Relaxed structures: F-43m CuI(110) on Fd-3m Si(110)

3 cells of CuI(110) on 4 of Si(110), with [1-1-2] along [1-10]; the film is strained by +4.8% and +4.8% in the plane and −3.6% along its normal. The learned potential PET-MAD placed the film on the substrate, for up to three pairs of terminations. DFT then relaxed up to 6 Å on each side of the interface, with the rest of the substrate held and the rest of the film rigid, and the same atoms of each slab alone.

The interface (27 Cu, 8 H, 27 I and 96 Si atoms), relaxed in r2SCAN+rVV10:
158
Lattice="7.6806 0 0 0 10.862 0 0 0 53.76" pbc="T T F"
H 0.008 2.223 6.684
H 3.848 2.223 6.684
H 1.932 4.58 6.684
H 5.772 4.58 6.684
H 0.008 7.654 6.684
H 3.848 7.654 6.684
H 1.932 10.011 6.684
H 5.772 10.011 6.684
Si 1.927 0.02 7.899
Si 5.768 0.02 7.899
Si 0.008 1.355 7.9
Si 3.849 1.355 7.9
Si 1.927 5.451 7.899
Si 5.768 5.451 7.899
Si 0.008 6.786 7.9
Si 3.849 6.786 7.9
Si 0.006 2.723 9.8
Si 3.846 2.723 9.8
Si 1.927 4.077 9.798
Si 5.767 4.077 9.798
Si 0.006 8.154 9.8
Si 3.846 8.154 9.8
Si 1.927 9.508 9.798
Si 5.767 9.508 9.798
Si 1.922 0.004 11.714
Si 5.763 0.004 11.714
Si 0.004 1.359 11.712
Si 3.844 1.359 11.712
Si 1.922 5.435 11.714
Si 5.763 5.435 11.714
Si 0.004 6.79 11.712
Si 3.844 6.79 11.712
Si 0 2.716 13.627
Si 3.84 2.716 13.627
Si 1.92 4.073 13.627
Si 5.76 4.073 13.627
Si 0 8.146 13.627
Si 3.84 8.146 13.627
Si 1.92 9.504 13.627
Si 5.76 9.504 13.627
Si 1.92 0 15.547
Si 5.76 0 15.547
Si 0 1.358 15.547
Si 3.84 1.358 15.547
Si 1.92 5.431 15.547
Si 5.76 5.431 15.547
Si 0 6.789 15.547
Si 3.84 6.789 15.547
Si 0 2.716 17.467
Si 3.84 2.716 17.467
Si 1.92 4.073 17.467
Si 5.76 4.073 17.467
Si 0 8.146 17.467
Si 3.84 8.146 17.467
Si 1.92 9.504 17.467
Si 5.76 9.504 17.467
Si 1.92 0 19.387
Si 5.76 0 19.387
Si 0 1.358 19.387
Si 3.84 1.358 19.387
Si 1.92 5.431 19.387
Si 5.76 5.431 19.387
Si 0 6.789 19.387
Si 3.84 6.789 19.387
Si 0 2.716 21.307
Si 3.84 2.716 21.307
Si 1.92 4.073 21.307
Si 5.76 4.073 21.307
Si 0 8.146 21.307
Si 3.84 8.146 21.307
Si 1.92 9.504 21.307
Si 5.76 9.504 21.307
Si 1.92 0 23.228
Si 5.76 0 23.228
Si 0 1.358 23.228
Si 3.84 1.358 23.228
Si 1.92 5.431 23.228
Si 5.76 5.431 23.228
Si 0 6.789 23.228
Si 3.84 6.789 23.228
Si 5.771 4.029 25.113
Si 1.937 4.071 25.141
Si 3.809 8.161 25.143
Si 7.677 8.167 25.138
Si 5.752 9.522 25.149
Si 0.035 2.705 25.161
Si 3.841 2.685 25.182
Si 1.906 9.543 25.184
Si 5.71 5.419 26.967
Si 7.638 6.742 27.012
Si 3.892 1.311 27.13
Si 0.065 1.438 27.147
Si 1.888 5.405 27.091
Si 3.836 6.809 27.051
Si 5.835 10.838 27.104
Si 1.958 10.843 27.191
Si 1.569 3.782 28.807
Si 7.652 8.271 28.771
Si 3.726 2.873 28.906
Si 2.121 9.197 28.936
Si 5.537 4.316 28.998
Si 4.122 7.936 29.097
Si 5.802 9.668 29.136
Si 7.15 2.455 29.275
Cu 7.552 4.52 30.238
Cu 4.925 6.141 30.374
Cu 6.282 0.652 30.457
I 7.621 6.887 31.087
I 1.801 10.205 31.251
I 4.051 2.173 31.355
Cu 6.141 1.788 32.928
I 3.611 6.458 32.87
Cu 3.488 9.105 32.93
I 0.734 2.998 33.011
I 5.93 10.062 33.051
Cu 1.208 5.533 33.19
Cu 2.241 1.98 34.962
I 4.725 2.901 34.999
Cu 4.835 5.544 34.999
I 7.316 6.554 35.007
Cu 7.414 9.203 35.016
I 2.171 10.169 35.013
Cu 6.106 1.955 37.033
I 0.906 2.914 37.034
Cu 0.986 5.575 37.033
I 3.466 6.534 37.034
Cu 3.546 9.196 37.033
I 6.027 10.155 37.034
Cu 2.266 1.955 39.072
I 4.746 2.914 39.073
Cu 4.826 5.575 39.072
I 7.307 6.534 39.073
Cu 7.386 9.196 39.072
I 2.186 10.155 39.073
Cu 6.106 1.955 41.111
I 0.906 2.914 41.112
Cu 0.986 5.575 41.111
I 3.466 6.534 41.112
Cu 3.546 9.196 41.111
I 6.027 10.155 41.112
I 4.677 2.965 43.069
I 7.237 6.585 43.069
I 2.116 10.206 43.069
Cu 2.235 1.977 43.306
Cu 4.795 5.598 43.306
Cu 7.356 9.218 43.306
Cu 5.965 2.074 45.185
I 0.75 3.036 45.157
Cu 0.845 5.694 45.185
I 3.31 6.657 45.157
Cu 3.405 9.315 45.185
I 5.87 10.277 45.157
Cu 2.68 1.641 46.114
Cu 5.24 5.262 46.114
Cu 0.12 8.883 46.114
I 4.605 2.997 47.161
I 7.165 6.618 47.161
I 2.044 10.238 47.161

The strained slab of F-43m CuI(110) alone (27 Cu and 27 I atoms), relaxed in r2SCAN+rVV10:
54
Lattice="7.6806 0 0 0 10.862 0 0 0 30.24" pbc="T T F"
I 4.414 2.84 7.039
I 6.977 6.461 7.032
I 1.854 10.08 7.038
Cu 2.525 1.414 8.199
Cu 5.083 5.043 8.194
Cu 7.644 8.659 8.196
Cu 6.054 2.665 8.969
I 0.851 3.232 9.022
Cu 0.932 6.271 8.967
I 3.409 6.85 9.024
Cu 3.494 9.885 8.967
I 5.967 10.468 9.022
Cu 2.178 1.972 10.842
Cu 4.738 5.592 10.841
Cu 7.298 9.213 10.841
I 4.654 2.991 11.141
I 7.215 6.61 11.14
I 2.094 10.231 11.14
Cu 6.1 1.966 13.081
I 0.9 2.924 13.082
Cu 0.98 5.586 13.081
I 3.46 6.545 13.082
Cu 3.54 9.207 13.081
I 6.021 10.166 13.082
Cu 2.26 1.966 15.119
I 4.74 2.924 15.121
Cu 4.82 5.586 15.119
I 7.301 6.545 15.121
Cu 7.38 9.207 15.119
I 2.18 10.166 15.121
Cu 6.1 1.966 17.158
I 0.9 2.924 17.159
Cu 0.98 5.586 17.158
I 3.46 6.545 17.159
Cu 3.54 9.207 17.158
I 6.021 10.166 17.159
I 4.67 2.975 19.117
I 7.231 6.596 19.117
I 2.11 10.217 19.117
Cu 2.229 1.988 19.353
Cu 4.79 5.608 19.353
Cu 7.35 9.229 19.353
Cu 5.959 2.084 21.233
I 0.744 3.047 21.204
Cu 0.839 5.705 21.233
I 3.304 6.668 21.204
Cu 3.399 9.326 21.233
I 5.864 10.288 21.204
Cu 2.674 1.652 22.162
Cu 5.234 5.273 22.162
Cu 0.114 8.893 22.162
I 4.598 3.008 23.208
I 7.159 6.628 23.208
I 2.038 10.249 23.208
